Relaxed structures from a DFT study of an adatom of Ni on free-standing monolayer 1T-HfS2

They can include metastable forms and reference structures, such as a clean host or a free molecule. Learned potentials proposed many of the starting structures, and made any amorphous part.

A slab (Hf36NiS72, charge +1, net moment 1 μB), relaxed in HSE06:
109
Lattice="21.8967 0 0 -10.9484 18.9631 0 0 0 19" pbc="T T F"
S 1.878 1.084 7.591
S 20.007 1.09 7.621
S 10.947 16.796 7.587
S 5.497 1.072 7.695
S 9.13 1.064 7.729
S 12.773 1.066 7.741
S 16.403 1.073 7.728
S -0.009 4.207 7.689
S 3.686 4.229 7.679
S 7.316 4.217 7.726
S 18.219 4.22 7.723
S -1.838 7.371 7.701
S 1.828 7.374 7.684
S 5.491 7.373 7.703
S 9.136 7.366 7.732
S 12.775 7.364 7.747
S 16.41 7.368 7.733
S -3.661 10.531 7.703
S -0.005 10.537 7.687
S 3.655 10.533 7.686
S 7.309 10.522 7.701
S 10.953 10.517 7.719
S 14.592 10.523 7.718
S -5.483 13.695 7.696
S -1.831 13.701 7.692
S 1.822 13.702 7.69
S 5.476 13.696 7.686
S 9.128 13.657 7.675
S 12.768 13.666 7.685
S -7.315 16.867 7.696
S -3.652 16.867 7.701
S -0.002 16.87 7.71
S 3.647 16.87 7.709
S 7.3 16.87 7.694
S 10.957 4.214 7.751
S 14.596 4.213 7.758
Hf -0.003 0.002 8.791
Hf 3.694 0.025 9.088
Hf 7.317 0.001 9.148
Hf 18.203 0.008 9.117
Hf 1.865 3.201 9.067
Hf 20.043 3.197 9.112
Hf 0.003 6.34 9.115
Hf 3.66 6.342 9.125
Hf -1.825 9.489 9.124
Hf 1.824 9.49 9.112
Hf 5.475 9.482 9.129
Hf -7.29 12.624 9.137
Hf -3.647 12.643 9.124
Hf -0.002 12.644 9.12
Hf 3.643 12.64 9.114
Hf 7.287 12.623 9.123
Hf 10.946 12.611 9.143
Hf 9.112 15.747 9.064
Hf 12.775 15.749 9.081
Hf -5.468 15.799 9.121
Hf -1.824 15.801 9.129
Hf 1.819 15.8 9.131
Hf 5.461 15.791 9.122
Hf 10.949 0.001 9.162
Hf 5.499 3.178 9.151
Hf 9.132 3.165 9.177
Hf 12.769 3.163 9.194
Hf 16.404 3.172 9.192
Hf -3.656 6.339 9.158
Hf 7.307 6.326 9.16
Hf 10.95 6.32 9.186
Hf 14.593 6.324 9.19
Hf -5.474 9.481 9.152
Hf 9.123 9.472 9.156
Hf 12.773 9.472 9.169
Hf 3.632 18.96 9.166
S 0.034 2.101 10.504
S 3.625 2.103 10.537
S 1.829 5.259 10.536
S 1.824 11.589 10.55
S 7.313 14.749 10.536
S -7.32 14.762 10.545
S 10.942 14.769 10.531
S -9.172 17.932 10.5
S 9.153 17.883 10.505
S 7.289 2.103 10.591
S 10.944 2.098 10.612
S 14.604 2.096 10.617
S 18.283 2.089 10.574
S -1.811 5.261 10.562
S 5.463 5.272 10.578
S 9.116 5.27 10.608
S 12.774 5.269 10.624
S 16.436 5.271 10.613
S -3.639 8.437 10.581
S 0.005 8.427 10.553
S 3.644 8.433 10.557
S 7.289 8.435 10.583
S 10.944 8.436 10.604
S 14.604 8.438 10.604
S -5.472 11.599 10.573
S -1.825 11.592 10.557
S 5.469 11.592 10.557
S 9.117 11.596 10.573
S 12.773 11.599 10.581
S -0.003 14.745 10.561
S 3.654 14.745 10.558
S -3.66 14.753 10.559
S -5.498 17.918 10.551
S -1.833 17.901 10.581
S 1.823 17.896 10.589
S 5.489 17.902 10.569
Ni 21.866 0.022 11.413

A slab (Hf36NiS72), relaxed in HSE06:
109
Lattice="21.8967 0 0 -10.9484 18.9631 0 0 0 19" pbc="T T F"
S 1.826 1.054 7.91
S 5.472 1.052 7.912
S 9.124 1.051 7.909
S 12.776 1.052 7.912
S 16.422 1.054 7.91
S 20.073 1.054 7.866
S 0.001 4.215 7.911
S 3.64 4.208 7.914
S 7.296 4.212 7.907
S 10.952 4.212 7.907
S 14.608 4.209 7.915
S 18.247 4.215 7.911
S -1.825 7.373 7.918
S 1.822 7.373 7.912
S 5.471 7.372 7.906
S 9.124 7.374 7.904
S 12.777 7.373 7.908
S 16.426 7.373 7.914
S -3.648 10.535 7.914
S -0.001 10.535 7.913
S 3.647 10.536 7.908
S 7.299 10.539 7.905
S 10.949 10.539 7.907
S 14.601 10.536 7.91
S -5.473 13.697 7.914
S -1.825 13.696 7.913
S 1.824 13.697 7.912
S 5.474 13.699 7.91
S 9.124 13.707 7.913
S 12.774 13.699 7.912
S -7.3 16.857 7.917
S -3.65 16.855 7.913
S 0.001 16.856 7.913
S 3.651 16.858 7.916
S 7.299 16.856 7.909
S 10.949 16.856 7.909
Hf -0.003 0.002 9.339
Hf 3.649 0.002 9.349
Hf 7.299 0.001 9.345
Hf 10.949 0.001 9.344
Hf 14.599 0.002 9.349
Hf 18.252 0.003 9.336
Hf -1.824 3.156 9.338
Hf 1.816 3.155 9.335
Hf 5.472 3.158 9.345
Hf 9.124 3.162 9.337
Hf 12.777 3.158 9.346
Hf 16.432 3.155 9.335
Hf 0.001 6.32 9.35
Hf 3.646 6.32 9.345
Hf 7.298 6.321 9.336
Hf 10.95 6.321 9.337
Hf 14.602 6.32 9.347
Hf -5.474 9.481 9.346
Hf -1.824 9.481 9.348
Hf 1.826 9.482 9.344
Hf 5.475 9.481 9.335
Hf 9.124 9.483 9.336
Hf 12.773 9.481 9.338
Hf -7.299 12.642 9.345
Hf -3.649 12.642 9.347
Hf 0 12.642 9.346
Hf 3.65 12.642 9.343
Hf 7.298 12.646 9.343
Hf 10.949 12.645 9.345
Hf -9.125 15.802 9.349
Hf -5.475 15.803 9.347
Hf -1.824 15.803 9.346
Hf 1.826 15.803 9.346
Hf 5.476 15.803 9.348
Hf 9.124 15.812 9.333
Hf -3.65 6.32 9.351
S 0.038 2.129 10.818
S 3.652 2.109 10.777
S 7.301 2.109 10.775
S 10.946 2.108 10.775
S 14.596 2.109 10.778
S 18.211 2.128 10.817
S -1.824 5.259 10.782
S 1.828 5.269 10.777
S 5.476 5.268 10.773
S 9.124 5.268 10.77
S 12.772 5.268 10.775
S 16.42 5.268 10.779
S -3.65 8.428 10.781
S 0.002 8.428 10.78
S 3.652 8.43 10.774
S 7.299 8.428 10.769
S 10.948 8.428 10.77
S 14.595 8.43 10.776
S -5.475 11.589 10.779
S -1.824 11.589 10.78
S 1.826 11.588 10.777
S 5.475 11.586 10.773
S 9.124 11.588 10.773
S 12.773 11.586 10.775
S -7.299 14.749 10.78
S -3.649 14.749 10.78
S 0.001 14.749 10.779
S 3.651 14.748 10.778
S 7.3 14.746 10.775
S 10.948 14.746 10.776
S -9.131 17.914 10.781
S -5.473 17.911 10.78
S -1.824 17.911 10.778
S 1.825 17.91 10.779
S 5.482 17.914 10.779
S 9.124 17.867 10.817
Ni 20.072 1.053 11.134

A slab (Hf36NiS72, charge -1, net moment 1 μB), relaxed in r2SCAN+rVV10:
109
Lattice="21.7999 0 0 -10.8999 18.8793 0 0 0 19" pbc="T T F"
S 5.449 1.047 7.94
S 9.085 1.048 7.945
S 12.72 1.047 7.941
S 19.985 1.049 7.868
S 1.822 1.055 7.942
S 16.347 1.055 7.943
S 0.009 4.196 7.943
S 7.265 4.192 7.943
S 10.904 4.192 7.944
S 18.161 4.196 7.944
S 1.815 7.34 7.941
S 5.447 7.34 7.942
S 9.085 7.341 7.934
S 12.722 7.34 7.943
S 16.354 7.34 7.942
S -3.633 10.487 7.947
S 0.001 10.487 7.947
S 3.633 10.489 7.944
S 7.267 10.492 7.941
S 10.903 10.492 7.942
S 14.536 10.489 7.945
S -5.449 13.636 7.946
S -1.815 13.635 7.944
S 1.818 13.635 7.946
S 5.451 13.639 7.939
S 12.718 13.638 7.939
S -7.266 16.783 7.948
S -3.633 16.782 7.946
S 0.002 16.783 7.946
S 3.636 16.783 7.949
S 7.271 16.775 7.941
S 10.899 16.776 7.941
S 3.622 4.188 7.952
S 14.548 4.188 7.954
S -1.815 7.339 7.95
S 9.085 13.65 7.95
Hf -0.001 0.001 9.357
Hf 3.629 0.001 9.387
Hf 7.264 0.005 9.383
Hf 10.904 0.006 9.386
Hf 14.539 0.003 9.389
Hf 18.175 0.002 9.354
Hf -1.814 3.14 9.357
Hf 1.798 3.135 9.39
Hf 5.441 3.145 9.385
Hf 9.084 3.148 9.378
Hf 12.728 3.146 9.385
Hf 16.372 3.134 9.392
Hf -0.001 6.288 9.389
Hf 3.628 6.284 9.384
Hf 7.264 6.291 9.374
Hf 10.904 6.291 9.376
Hf 14.54 6.284 9.385
Hf 18.168 6.286 9.39
Hf -1.815 9.436 9.383
Hf 1.821 9.434 9.384
Hf 5.453 9.438 9.376
Hf 9.084 9.444 9.373
Hf 12.717 9.438 9.377
Hf 16.348 9.434 9.386
Hf -3.634 12.585 9.383
Hf 0.004 12.585 9.383
Hf 3.641 12.587 9.383
Hf 7.271 12.596 9.382
Hf 10.898 12.595 9.384
Hf 14.529 12.587 9.384
Hf -9.086 15.736 9.385
Hf -5.451 15.734 9.383
Hf -1.815 15.736 9.383
Hf 1.82 15.735 9.382
Hf 5.454 15.739 9.388
Hf 9.085 15.753 9.389
S 3.639 2.093 10.825
S 7.27 2.098 10.82
S 10.899 2.099 10.82
S 14.531 2.094 10.826
S -1.815 5.23 10.829
S 1.817 5.249 10.825
S 5.452 5.244 10.825
S 9.084 5.245 10.814
S 12.717 5.244 10.827
S 16.353 5.249 10.827
S -3.63 8.391 10.822
S 0 8.391 10.822
S 3.637 8.392 10.819
S 7.269 8.39 10.812
S 10.9 8.391 10.813
S 14.532 8.392 10.82
S -5.449 11.538 10.824
S -1.815 11.537 10.82
S 1.819 11.537 10.823
S 5.451 11.535 10.818
S 9.084 11.537 10.824
S 12.718 11.535 10.819
S -7.265 14.685 10.82
S -3.632 14.684 10.82
S 0.002 14.684 10.82
S 3.634 14.685 10.82
S 7.263 14.682 10.823
S 10.907 14.683 10.824
S -9.093 17.837 10.828
S -5.45 17.829 10.821
S -1.816 17.831 10.824
S 1.818 17.829 10.821
S 5.464 17.837 10.827
S 0.042 2.12 10.869
S 18.13 2.119 10.871
S 9.085 17.785 10.868
Ni 19.985 1.048 11.132

A slab (Hf36NiS72, charge -1, net moment 1 μB), relaxed in HSE06:
109
Lattice="21.8967 0 0 -10.9484 18.9631 0 0 0 19" pbc="T T F"
S 5.47 1.05 7.927
S 9.124 1.05 7.929
S 12.778 1.05 7.926
S 1.827 1.055 7.935
S 16.422 1.055 7.934
S 20.073 1.053 7.875
S 0.003 4.214 7.933
S 3.634 4.205 7.934
S 7.295 4.21 7.923
S 10.952 4.21 7.922
S 14.614 4.205 7.933
S 18.245 4.214 7.933
S -1.824 7.372 7.938
S 1.82 7.373 7.927
S 5.469 7.374 7.924
S 9.124 7.375 7.914
S 12.779 7.374 7.923
S 16.428 7.373 7.926
S -3.648 10.535 7.935
S 0 10.535 7.935
S 3.647 10.537 7.93
S 7.298 10.541 7.925
S 10.95 10.541 7.925
S 14.601 10.537 7.93
S -5.474 13.697 7.936
S -1.824 13.696 7.935
S 1.825 13.697 7.936
S 5.474 13.701 7.929
S 9.124 13.713 7.937
S 12.774 13.701 7.929
S -7.301 16.857 7.941
S -3.65 16.855 7.936
S 0.001 16.855 7.935
S 3.653 16.857 7.94
S 7.301 16.853 7.935
S 10.947 16.853 7.936
Hf 7.295 6.319 9.349
Hf 10.953 6.319 9.349
Hf 3.64 0.003 9.374
Hf 7.294 0.006 9.367
Hf 10.954 0.006 9.367
Hf 14.609 0.003 9.373
Hf 18.257 0.005 9.363
Hf 21.889 0.005 9.365
Hf 1.802 3.147 9.371
Hf 16.445 3.147 9.37
Hf 20.073 3.15 9.362
Hf 5.462 3.159 9.363
Hf 9.124 3.162 9.353
Hf 12.786 3.159 9.362
Hf -0.003 6.311 9.372
Hf 3.642 6.311 9.363
Hf 14.606 6.311 9.362
Hf 18.25 6.31 9.372
Hf -1.824 9.477 9.37
Hf 1.828 9.474 9.368
Hf 5.475 9.481 9.355
Hf 9.124 9.486 9.35
Hf 12.773 9.481 9.354
Hf 16.42 9.474 9.367
Hf -3.652 12.64 9.369
Hf 0.003 12.64 9.369
Hf 3.658 12.644 9.369
Hf 14.591 12.643 9.369
Hf 7.304 12.654 9.365
Hf 10.944 12.653 9.365
Hf -5.478 15.805 9.371
Hf -1.824 15.806 9.369
Hf 1.829 15.805 9.371
Hf 5.482 15.811 9.375
Hf 9.124 15.829 9.373
Hf 12.766 15.81 9.375
S 3.654 2.106 10.804
S 7.302 2.11 10.795
S 10.947 2.11 10.794
S 14.594 2.106 10.803
S -1.825 5.26 10.818
S 1.826 5.272 10.803
S 5.476 5.268 10.798
S 9.124 5.269 10.784
S 12.772 5.268 10.797
S 16.422 5.272 10.802
S -3.649 8.428 10.801
S 0 8.429 10.802
S 3.653 8.428 10.796
S 7.301 8.427 10.785
S 10.947 8.427 10.785
S 14.595 8.428 10.795
S -5.475 11.587 10.802
S -1.824 11.588 10.802
S 1.827 11.587 10.803
S 5.476 11.585 10.797
S 9.124 11.586 10.801
S 12.772 11.584 10.797
S -7.298 14.748 10.804
S -3.649 14.749 10.803
S 0 14.749 10.802
S 3.649 14.749 10.803
S 7.296 14.746 10.806
S 10.952 14.746 10.806
S -9.13 17.914 10.821
S -5.473 17.91 10.803
S -1.824 17.912 10.802
S 1.824 17.91 10.802
S 5.481 17.914 10.82
S 0.042 2.132 10.854
S 18.206 2.131 10.854
S 9.124 17.861 10.856
Ni 20.073 1.053 11.125

A slab (Hf36NiS72, charge -2), relaxed in r2SCAN+rVV10:
109
Lattice="21.7999 0 0 -10.8999 18.8793 0 0 0 19" pbc="T T F"
S 19.985 1.049 7.881
S 5.45 1.047 7.956
S 9.085 1.048 7.968
S 12.72 1.047 7.956
S 1.825 1.056 7.964
S 16.345 1.057 7.964
S 0.012 4.197 7.963
S 3.621 4.187 7.974
S 7.266 4.193 7.966
S 10.904 4.192 7.966
S 14.55 4.187 7.975
S 18.159 4.197 7.964
S -1.815 7.34 7.972
S 1.816 7.341 7.955
S 5.448 7.341 7.965
S 9.085 7.342 7.951
S 12.722 7.341 7.966
S 16.354 7.341 7.956
S -3.632 10.487 7.969
S 0.002 10.487 7.969
S 3.635 10.488 7.967
S 7.267 10.491 7.965
S 10.903 10.491 7.965
S 14.536 10.488 7.968
S -5.449 13.635 7.969
S -1.815 13.635 7.962
S 1.82 13.635 7.969
S 5.452 13.637 7.955
S 12.719 13.637 7.955
S 9.085 13.651 7.973
S -7.266 16.782 7.971
S -3.632 16.782 7.969
S 0.003 16.782 7.969
S 3.636 16.782 7.971
S 7.272 16.772 7.963
S 10.899 16.772 7.963
Hf -0.003 0.002 9.378
Hf 3.626 0.002 9.41
Hf 7.263 0.008 9.409
Hf 10.908 0.008 9.409
Hf 14.544 0.002 9.41
Hf 18.173 0.002 9.378
Hf -1.814 3.141 9.378
Hf 1.794 3.132 9.42
Hf 5.438 3.146 9.407
Hf 9.085 3.148 9.4
Hf 12.732 3.146 9.407
Hf 16.377 3.132 9.421
Hf -3.629 6.284 9.41
Hf -0.001 6.284 9.41
Hf 3.628 6.281 9.407
Hf 7.264 6.29 9.398
Hf 10.906 6.291 9.398
Hf 14.542 6.281 9.407
Hf -1.815 9.435 9.407
Hf 1.823 9.431 9.409
Hf 5.454 9.438 9.399
Hf 9.085 9.445 9.398
Hf 12.717 9.438 9.4
Hf 16.348 9.431 9.41
Hf -3.635 12.584 9.406
Hf 0.006 12.584 9.406
Hf 3.645 12.587 9.409
Hf 7.275 12.599 9.406
Hf 10.895 12.598 9.406
Hf 14.526 12.587 9.409
Hf -9.088 15.739 9.41
Hf -5.452 15.735 9.406
Hf -1.815 15.737 9.406
Hf 1.822 15.735 9.407
Hf 5.458 15.739 9.409
Hf 9.085 15.761 9.419
S 7.271 2.099 10.844
S 10.899 2.099 10.845
S 9.085 5.244 10.838
S -3.629 8.391 10.845
S 0 8.391 10.845
S 3.638 8.392 10.844
S 7.268 8.391 10.838
S 10.902 8.391 10.838
S 14.532 8.392 10.845
S -1.815 11.537 10.844
S 5.452 11.534 10.844
S 12.718 11.534 10.844
S -7.263 14.685 10.845
S -3.632 14.684 10.844
S 0.002 14.684 10.844
S 3.634 14.685 10.845
S 7.262 14.684 10.85
S 10.909 14.684 10.85
S -5.449 17.828 10.845
S 1.819 17.828 10.845
S 0.044 2.122 10.899
S 3.639 2.092 10.85
S 14.532 2.091 10.851
S 18.126 2.122 10.899
S -1.815 5.231 10.861
S 1.815 5.25 10.85
S 5.451 5.244 10.857
S 12.719 5.244 10.857
S 16.355 5.25 10.851
S -5.449 11.537 10.853
S 1.819 11.537 10.853
S 9.085 11.538 10.856
S -9.093 17.837 10.861
S -1.815 17.831 10.853
S 5.463 17.836 10.861
S 9.085 17.781 10.898
Ni 19.986 1.048 11.119

A slab (Hf36NiS72, charge -2, net moment 2 μB), relaxed in r2SCAN+rVV10:
109
Lattice="21.7999 0 0 -10.8999 18.8793 0 0 0 19" pbc="T T F"
S 19.982 1.047 7.876
S 1.823 1.055 7.948
S 16.346 1.055 7.949
S 0.009 4.198 7.946
S 18.159 4.199 7.943
S 0.001 10.488 7.948
S -3.633 16.783 7.948
S 7.27 16.775 7.948
S 10.899 16.774 7.945
S 5.448 1.048 7.951
S 9.084 1.048 7.955
S 12.718 1.048 7.95
S 3.623 4.19 7.954
S 7.265 4.195 7.954
S 10.902 4.195 7.95
S 14.545 4.189 7.959
S -1.815 7.34 7.957
S 1.815 7.34 7.951
S 5.448 7.341 7.955
S 9.083 7.342 7.951
S 12.72 7.341 7.956
S 16.351 7.341 7.95
S -3.633 10.488 7.953
S 3.633 10.489 7.955
S 7.267 10.491 7.952
S 10.901 10.492 7.955
S 14.535 10.489 7.95
S -5.45 13.635 7.956
S -1.817 13.634 7.954
S 1.819 13.634 7.956
S 5.45 13.636 7.951
S 9.084 13.649 7.962
S 12.716 13.637 7.951
S -7.267 16.784 7.957
S 0 16.783 7.953
S 3.634 16.782 7.951
Hf 0.001 0.005 9.362
Hf 3.631 0.003 9.398
Hf 7.264 0.005 9.397
Hf 10.903 0.005 9.396
Hf 14.538 0.001 9.396
Hf 18.171 0.003 9.362
Hf -1.813 3.145 9.361
Hf 1.8 3.137 9.398
Hf 5.441 3.146 9.396
Hf 9.082 3.147 9.391
Hf 12.726 3.147 9.395
Hf 16.37 3.137 9.398
Hf -3.629 6.29 9.395
Hf 0.001 6.289 9.397
Hf 3.628 6.285 9.396
Hf 7.263 6.291 9.392
Hf 10.903 6.291 9.391
Hf 14.541 6.287 9.395
Hf -5.448 9.436 9.395
Hf -1.814 9.438 9.394
Hf 1.819 9.435 9.397
Hf 5.449 9.438 9.392
Hf 9.083 9.444 9.391
Hf 12.719 9.44 9.39
Hf -7.269 12.589 9.396
Hf -3.633 12.586 9.394
Hf 0.003 12.585 9.393
Hf 3.639 12.587 9.397
Hf 7.271 12.595 9.397
Hf 10.898 12.596 9.397
Hf -9.083 15.738 9.396
Hf -5.449 15.735 9.394
Hf -1.816 15.736 9.393
Hf 1.817 15.733 9.394
Hf 5.452 15.738 9.396
Hf 9.085 15.755 9.4
S 3.639 2.095 10.838
S 7.271 2.099 10.84
S 10.9 2.1 10.835
S 14.532 2.095 10.839
S -1.815 5.232 10.837
S 5.452 5.246 10.839
S 9.085 5.246 10.83
S 12.72 5.246 10.839
S 1.817 5.251 10.837
S 16.354 5.251 10.834
S -3.629 8.392 10.84
S 0.001 8.392 10.836
S 3.636 8.394 10.84
S 7.269 8.392 10.832
S 10.902 8.393 10.834
S 14.534 8.393 10.834
S -5.447 11.539 10.835
S -1.815 11.54 10.833
S 1.819 11.539 10.835
S 5.452 11.537 10.835
S 9.086 11.54 10.84
S 12.719 11.537 10.833
S -7.263 14.687 10.84
S -3.63 14.685 10.835
S 0.002 14.685 10.84
S 3.635 14.686 10.835
S 7.263 14.686 10.84
S 10.907 14.685 10.837
S -9.093 17.84 10.838
S -5.449 17.832 10.835
S -1.814 17.833 10.835
S 1.819 17.832 10.833
S 5.464 17.839 10.836
S 0.044 2.124 10.884
S 18.129 2.122 10.878
S 9.085 17.788 10.878
Ni 19.986 1.052 11.124

A slab (Hf36NiS72, charge -2), relaxed in HSE06:
109
Lattice="21.8967 0 0 -10.9484 18.9631 0 0 0 19" pbc="T T F"
S 5.471 1.051 7.947
S 12.776 1.051 7.945
S 20.073 1.053 7.886
S 1.821 7.373 7.946
S 9.124 7.375 7.939
S 16.427 7.373 7.945
S 5.474 13.7 7.947
S 12.774 13.7 7.947
S 1.829 1.059 7.959
S 9.124 1.052 7.958
S 16.418 1.059 7.957
S 0.007 4.215 7.958
S 3.634 4.205 7.962
S 7.297 4.21 7.953
S 10.951 4.211 7.953
S 14.614 4.205 7.959
S 18.241 4.215 7.957
S -1.824 7.373 7.963
S 5.47 7.374 7.953
S 12.778 7.375 7.953
S -3.649 10.534 7.961
S 0 10.534 7.961
S 3.649 10.536 7.958
S 7.297 10.539 7.954
S 10.95 10.539 7.954
S 14.599 10.536 7.958
S -5.475 13.696 7.961
S -1.824 13.696 7.957
S 1.826 13.696 7.961
S 9.124 13.714 7.962
S 7.302 16.849 7.958
S 10.947 16.85 7.959
S -7.301 16.857 7.964
S -3.65 16.857 7.961
S 0.001 16.857 7.961
S 3.652 16.857 7.963
Hf 3.633 0.003 9.399
Hf 7.29 0.01 9.396
Hf 10.958 0.01 9.396
Hf 14.615 0.003 9.397
Hf 18.258 0.006 9.386
Hf 21.886 0.006 9.388
Hf 1.794 3.143 9.405
Hf 16.453 3.143 9.403
Hf 20.072 3.148 9.386
Hf 5.457 3.159 9.391
Hf 9.124 3.162 9.383
Hf 12.791 3.159 9.39
Hf -0.005 6.305 9.398
Hf 3.64 6.306 9.391
Hf 7.293 6.318 9.38
Hf 10.955 6.318 9.379
Hf 14.608 6.306 9.39
Hf 18.253 6.305 9.397
Hf -1.824 9.474 9.396
Hf 1.829 9.469 9.396
Hf 5.476 9.481 9.384
Hf 9.124 9.489 9.38
Hf 12.772 9.481 9.384
Hf 16.419 9.469 9.396
Hf -3.654 12.639 9.395
Hf 0.006 12.639 9.395
Hf 3.663 12.645 9.396
Hf 14.585 12.645 9.397
Hf 7.307 12.658 9.391
Hf 10.941 12.658 9.392
Hf -5.48 15.806 9.397
Hf -1.824 15.809 9.395
Hf 1.832 15.806 9.396
Hf 5.485 15.815 9.398
Hf 9.124 15.838 9.406
Hf 12.762 15.815 9.399
S 3.653 2.102 10.834
S 7.301 2.11 10.827
S 10.947 2.11 10.826
S 14.595 2.102 10.832
S 1.822 5.273 10.833
S 5.475 5.268 10.837
S 9.124 5.269 10.816
S 12.774 5.267 10.836
S 16.425 5.273 10.832
S -3.648 8.429 10.828
S -0.001 8.429 10.829
S 3.653 8.428 10.827
S 7.3 8.427 10.817
S 10.948 8.427 10.817
S 14.595 8.428 10.826
S -5.475 11.587 10.834
S -1.824 11.588 10.829
S 1.827 11.588 10.834
S 5.476 11.586 10.827
S 9.124 11.588 10.837
S 12.772 11.585 10.827
S -7.297 14.75 10.83
S -3.649 14.749 10.829
S 0.001 14.749 10.829
S 3.648 14.75 10.829
S 7.293 14.749 10.834
S 10.955 14.749 10.834
S -5.473 17.908 10.829
S -1.824 17.912 10.834
S 1.825 17.908 10.828
S 0.046 2.134 10.888
S 18.201 2.134 10.886
S -1.825 5.261 10.856
S -9.129 17.913 10.858
S 5.48 17.913 10.856
S 9.124 17.857 10.888
Ni 20.071 1.054 11.114

A slab (Hf36NiS72, charge +2, net moment 2 μB), relaxed in HSE06:
109
Lattice="21.8967 0 0 -10.9484 18.9631 0 0 0 19" pbc="T T F"
S 16.37 1.061 7.628
S 20.127 1.062 7.627
S 5.494 13.644 7.628
S 9.105 13.644 7.626
S 3.617 16.898 7.629
S 7.301 16.855 7.566
S 10.984 16.898 7.626
S 1.878 1.083 7.707
S 12.723 1.083 7.708
S 0.034 4.214 7.713
S 14.566 4.214 7.713
S 18.248 4.216 7.671
S -1.814 7.371 7.692
S 1.848 7.361 7.731
S 12.752 7.361 7.73
S 16.414 7.371 7.692
S -3.648 10.534 7.689
S 0.009 10.528 7.693
S 3.666 10.506 7.714
S 7.3 10.474 7.707
S 10.934 10.505 7.712
S 14.592 10.527 7.692
S -5.47 13.705 7.692
S -1.825 13.705 7.693
S 1.824 13.694 7.672
S 12.777 13.694 7.67
S -7.28 16.884 7.712
S -3.648 16.881 7.73
S -0.015 16.884 7.714
S 5.483 1.07 7.773
S 9.118 1.07 7.773
S 3.669 4.212 7.773
S 7.301 4.213 7.801
S 10.931 4.211 7.773
S 5.486 7.359 7.773
S 9.114 7.359 7.773
Hf 18.248 0.069 8.893
Hf 5.415 15.767 8.894
Hf 9.186 15.767 8.893
Hf 0.112 0.063 9.05
Hf 14.487 0.064 9.053
Hf -1.816 3.196 9.104
Hf 16.417 3.196 9.103
Hf -3.648 6.335 9.11
Hf -0.001 6.334 9.137
Hf 14.601 6.335 9.137
Hf -5.468 9.484 9.122
Hf -1.828 9.484 9.123
Hf 1.813 9.476 9.138
Hf 12.788 9.476 9.136
Hf 7.3 12.513 9.05
Hf -7.285 12.634 9.11
Hf -3.648 12.636 9.123
Hf -0.011 12.634 9.11
Hf 3.623 12.617 9.104
Hf 10.977 12.617 9.101
Hf -9.088 15.79 9.101
Hf -5.462 15.793 9.136
Hf -1.835 15.793 9.138
Hf 1.791 15.79 9.104
Hf 7.3 0.002 9.199
Hf 1.845 3.199 9.199
Hf 5.483 3.164 9.236
Hf 9.117 3.164 9.237
Hf 12.755 3.2 9.2
Hf 3.653 6.319 9.199
Hf 7.3 6.311 9.237
Hf 10.947 6.319 9.199
Hf 5.451 9.444 9.2
Hf 9.149 9.444 9.2
Hf -7.254 18.96 9.199
Hf -0.043 18.96 9.2
S 18.249 2.044 10.471
S -0.025 2.073 10.549
S 14.626 2.073 10.55
S 5.491 11.628 10.549
S 9.11 11.628 10.548
S 3.705 14.78 10.472
S 7.3 14.817 10.501
S 10.897 14.779 10.469
S -9.165 17.902 10.548
S 1.868 17.902 10.55
S 5.537 17.874 10.503
S 9.066 17.875 10.5
S 3.633 2.096 10.634
S 10.967 2.096 10.635
S -1.836 5.252 10.554
S 1.803 5.276 10.617
S 12.797 5.277 10.618
S 16.436 5.252 10.554
S -3.648 8.422 10.553
S -0.008 8.433 10.57
S 3.631 8.442 10.618
S 7.3 8.447 10.634
S 10.97 8.443 10.617
S 14.608 8.433 10.569
S -5.477 11.591 10.553
S -1.819 11.591 10.553
S 1.833 11.606 10.554
S 12.767 11.606 10.553
S -7.317 14.746 10.553
S -3.648 14.738 10.57
S 0.02 14.745 10.554
S -5.476 17.884 10.617
S -1.82 17.884 10.618
S 7.3 2.092 10.658
S 5.463 5.274 10.658
S 9.137 5.274 10.658
Ni 7.304 16.854 11.434
